Relaxed surfaces of MgHf14ScN8C8 (Pm)

Miller indices refer to the conventional cell with roughly a = 6.5 Å, b = 9.2 Å, c = 6.5 Å, beta = 90.1°. A slab's termination, or an adsorbate's site, needn't be the most stable one. Unless it was free, the lattice is the bulk crystal's, which may come from another functional.

A (010) slab (16 C, 28 Hf, 2 Mg, 16 N and 2 Sc atoms), relaxed in r2SCAN with the first 32 atoms held:
64
Lattice="6.4751 0 0 0.009 6.4705 0 0 0 31.0748" pbc="T T F"
C 1.598 1.619 12.08
N 4.884 1.619 12.08
Hf 0.011 3.242 12.08
Hf 3.237 3.239 12.08
C 1.603 4.851 12.08
C 4.882 4.851 12.08
Hf 0.017 6.462 12.08
Hf 3.244 6.468 12.08
C 3.237 0 14.398
Hf 1.636 1.611 14.381
Hf 4.841 1.61 14.414
C 3.238 3.237 14.376
N 6.477 3.234 14.403
Hf 1.639 4.862 14.387
Hf 4.845 4.858 14.382
N 0.01 6.467 14.355
Hf 3.245 0.014 16.661
N 1.598 1.624 16.661
C 4.873 1.625 16.661
Sc 3.23 3.244 16.661
Hf 6.454 3.213 16.661
N 4.89 4.839 16.661
N 1.591 4.853 16.661
Mg 6.482 6.467 16.661
C 3.237 0 18.924
Hf 1.636 1.611 18.941
Hf 4.841 1.61 18.908
C 3.238 3.237 18.946
N 6.477 3.234 18.919
Hf 1.639 4.862 18.935
Hf 4.845 4.858 18.94
N 0.01 6.467 18.967
N 1.636 1.636 7.547
C 4.855 1.635 7.5
Sc 3.231 3.245 7.514
N 1.62 4.847 7.54
N 4.868 4.821 7.547
Mg 0.009 6.468 7.537
Hf 3.244 0.024 7.566
Hf 6.451 3.223 7.586
C 3.24 0.003 9.721
Hf 4.848 1.606 9.747
N 6.476 3.232 9.707
Hf 1.636 1.613 9.78
C 3.239 3.238 9.78
Hf 1.638 4.864 9.772
Hf 4.846 4.859 9.78
N 0.011 6.469 9.831
Hf 0.015 3.246 21.211
Hf 3.233 3.243 21.218
Hf 0.02 6.458 21.215
Hf 3.239 6.463 21.214
C 1.602 1.617 21.265
N 4.875 1.616 21.293
C 1.609 4.852 21.263
C 4.878 4.853 21.265
Hf 1.627 1.617 23.448
Hf 4.837 1.615 23.434
Hf 4.855 4.852 23.448
N 6.469 0.006 23.521
N 6.473 3.228 23.528
Hf 1.641 4.854 23.452
C 3.242 0.004 23.592
C 3.247 3.23 23.574

A (10-1) slab (24 C, 42 Hf, 3 Mg, 24 N and 3 Sc atoms), relaxed in r2SCAN with the first 32 atoms held:
96
Lattice="9.1476 0 0 0 9.1609 0 0 0 26.5029" pbc="T T F"
C 2.288 0 12.084
Mg 4.571 0 12.103
N 6.832 0 12.124
Sc 9.13 0 12.101
Hf 2.276 2.247 12.117
N 4.574 2.306 12.1
Hf 6.861 2.274 12.083
C 9.14 2.285 12.1
N 2.301 4.58 12.08
Hf 4.582 4.58 12.1
C 6.843 4.58 12.116
Hf 9.138 4.58 12.1
Hf 2.276 6.914 12.117
N 4.574 6.855 12.1
Hf 6.861 6.887 12.083
C 9.14 6.876 12.1
Hf 2.278 0 14.374
N 4.598 0 14.379
Hf 6.853 0 14.423
N 9.122 0 14.401
Hf 0.01 2.28 14.383
C 2.281 2.263 14.39
Hf 4.552 2.279 14.398
N 6.855 2.258 14.392
Hf 2.282 4.58 14.393
C 4.583 4.58 14.377
Hf 6.855 4.58 14.38
C 9.126 4.58 14.404
Hf 0.01 6.881 14.383
C 2.281 6.898 14.39
Hf 4.552 6.882 14.398
N 6.855 6.903 14.392
Sc 4.566 0 7.537
C 6.852 0 7.526
C 4.549 2.31 7.534
C 2.264 4.58 7.521
N 6.879 4.58 7.502
C 4.549 6.851 7.534
N 2.255 0 7.608
Mg 9.141 0 7.589
Hf 6.875 2.247 7.591
N 0.015 2.349 7.574
Hf 2.278 2.278 7.62
Hf 0.002 4.58 7.622
Hf 4.58 4.58 7.586
N 0.015 6.812 7.574
Hf 2.278 6.883 7.62
Hf 6.875 6.914 7.591
N 0.026 0 9.831
Hf 2.275 0 9.848
N 4.546 0 9.807
Hf 6.865 0 9.796
N 2.286 2.262 9.758
Hf 4.602 2.271 9.817
C 6.856 2.262 9.777
Hf 9.117 2.274 9.843
C 0.018 4.58 9.779
Hf 2.288 4.58 9.836
C 4.552 4.58 9.794
Hf 6.858 4.58 9.843
N 2.286 6.899 9.758
Hf 4.602 6.89 9.817
C 6.856 6.899 9.777
Hf 9.117 6.887 9.843
Sc 4.561 0 16.646
Hf 2.301 2.309 16.632
Hf 0.008 4.58 16.65
Hf 2.301 6.851 16.632
N 2.238 0 16.738
C 6.865 0 16.685
Mg 9.127 0 16.652
C 4.566 2.281 16.704
Hf 6.821 2.265 16.662
N 9.14 2.301 16.735
C 2.265 4.58 16.723
Hf 4.56 4.58 16.66
N 6.874 4.58 16.724
C 4.566 6.88 16.704
Hf 6.821 6.896 16.662
N 9.14 6.859 16.735
Hf 2.259 0 18.809
Hf 9.126 2.28 18.842
Hf 9.126 6.881 18.842
Hf 6.859 0 18.855
N 2.261 2.239 18.939
Hf 4.567 2.28 18.878
Hf 2.282 4.58 18.889
Hf 6.846 4.58 18.886
N 2.261 6.922 18.939
Hf 4.567 6.881 18.878
N 0.036 0 18.958
N 4.519 0 18.975
C 6.867 2.264 18.974
C 0.004 4.58 18.979
C 4.552 4.58 19.031
C 6.867 6.897 18.974

A (101) slab (24 C, 42 Hf, 3 Mg, 24 N and 3 Sc atoms), relaxed in r2SCAN with the first 32 atoms held:
96
Lattice="9.1609 0 0 0 9.1603 0 0 0 26.4726" pbc="T T F"
N 0 2.274 12.123
Hf 2.279 2.292 12.078
C 4.58 2.271 12.109
Hf 6.882 2.292 12.078
Sc 0 4.576 12.08
C 2.285 4.575 12.09
Hf 4.58 4.574 12.088
C 6.876 4.575 12.09
N 0 6.876 12.074
Hf 2.28 6.858 12.11
C 4.58 6.879 12.078
Hf 6.881 6.858 12.11
Mg 0 9.158 12.095
N 2.306 9.155 12.098
Hf 4.58 9.154 12.106
N 6.855 9.155 12.098
N 0 0.016 14.356
C 4.58 0.009 14.367
Hf 0 2.315 14.378
N 2.258 2.285 14.38
Hf 4.58 2.272 14.381
N 6.903 2.285 14.38
C 0 4.557 14.386
Hf 2.247 4.59 14.374
N 4.58 4.553 14.399
Hf 6.914 4.59 14.374
Hf 0 6.847 14.377
C 2.263 6.862 14.38
Hf 4.58 6.866 14.381
C 6.898 6.862 14.38
Hf 2.274 9.136 14.385
Hf 6.887 9.136 14.385
Sc 0 0.004 7.528
C 4.58 2.298 7.469
C 4.58 6.853 7.516
C 2.298 9.139 7.526
C 6.862 9.139 7.526
Hf 4.58 0.006 7.596
N 0 2.307 7.568
Hf 2.262 2.303 7.595
Hf 6.899 2.303 7.595
Mg 0 4.573 7.607
N 2.309 4.59 7.567
Hf 4.58 4.57 7.6
N 6.851 4.59 7.567
N 0 6.837 7.617
Hf 2.271 6.862 7.615
Hf 6.89 6.862 7.615
N 2.269 6.869 9.75
N 6.892 6.869 9.75
Hf 2.236 0.026 9.816
Hf 6.925 0.026 9.816
Hf 0 2.279 9.823
C 2.268 2.283 9.775
Hf 4.58 2.294 9.826
C 6.893 2.283 9.775
Hf 2.267 4.549 9.833
Hf 6.894 4.549 9.833
N 0 4.602 9.824
C 4.58 4.593 9.773
Hf 4.58 6.849 9.828
Hf 0 6.893 9.827
C 0 9.137 9.808
N 4.58 9.133 9.773
Hf 2.305 2.248 16.649
Hf 6.856 2.248 16.649
Mg 0 4.57 16.648
Hf 4.58 4.564 16.639
Hf 2.305 6.889 16.622
Hf 6.856 6.889 16.622
Sc 0 9.156 16.629
Hf 4.58 9.156 16.635
N 0 2.296 16.683
C 4.58 2.299 16.691
N 2.299 4.569 16.725
N 6.862 4.569 16.725
N 0 6.847 16.718
C 4.58 6.841 16.713
C 2.277 9.153 16.69
C 6.884 9.153 16.69
Hf 0 2.277 18.822
Hf 2.276 4.556 18.829
Hf 6.884 4.556 18.829
Hf 0 6.871 18.804
Hf 4.58 2.277 18.885
N 0 4.599 18.916
N 2.265 6.844 18.918
N 6.896 6.844 18.918
Hf 4.58 6.851 18.858
Hf 2.27 9.157 18.866
Hf 6.891 9.157 18.866
C 2.272 2.297 18.96
C 6.889 2.297 18.96
C 4.58 4.593 18.971
C 0 9.127 19.006
N 4.58 9.124 18.99
